Relaxed structures: Cu3Sn with Bi on 2 of 10 Sn sites

The cell and atoms relaxed within their starting symmetry. The learned potential PET-MAD chose the sites of any additives.

The crystal (Bi2Cu30Sn8), relaxed in r2SCAN:
{"group": "Amm2", "cell": {"a": 4.276, "b": 5.445, "c": 49.56}, "sites": [["Bi", "2a", 0, 0, 0.4646], ["Bi", "2b", 0.5, 0, 0.9352], ["Cu", "2a", 0, 0, 0.5732], ["Cu", "2a", 0, 0, 0.6706], ["Cu", "2a", 0, 0, 0.7685], ["Cu", "2a", 0, 0, 0.8652], ["Cu", "2a", 0, 0, 0.9799], ["Cu", "2b", 0.5, 0, 0.0354], ["Cu", "2b", 0.5, 0, 0.1311], ["Cu", "2b", 0.5, 0, 0.2291], ["Cu", "2b", 0.5, 0, 0.3261], ["Cu", "2b", 0.5, 0, 0.4198], ["Cu", "4d", 0, 0.2432, 0.0218], ["Cu", "4d", 0, 0.2456, 0.3125], ["Cu", "4d", 0, 0.2471, 0.2148], ["Cu", "4d", 0, 0.248, 0.4088], ["Cu", "4d", 0, 0.2494, 0.1179], ["Cu", "4e", 0.5, 0.2359, 0.9913], ["Cu", "4e", 0.5, 0.2383, 0.8789], ["Cu", "4e", 0.5, 0.2434, 0.5873], ["Cu", "4e", 0.5, 0.2468, 0.6851], ["Cu", "4e", 0.5, 0.2479, 0.7821], ["Sn", "2a", 0, 0, 0.0706], ["Sn", "2a", 0, 0, 0.1665], ["Sn", "2a", 0, 0, 0.2639], ["Sn", "2a", 0, 0, 0.3614], ["Sn", "2b", 0.5, 0, 0.5383], ["Sn", "2b", 0.5, 0, 0.6362], ["Sn", "2b", 0.5, 0, 0.7335], ["Sn", "2b", 0.5, 0, 0.83]]}
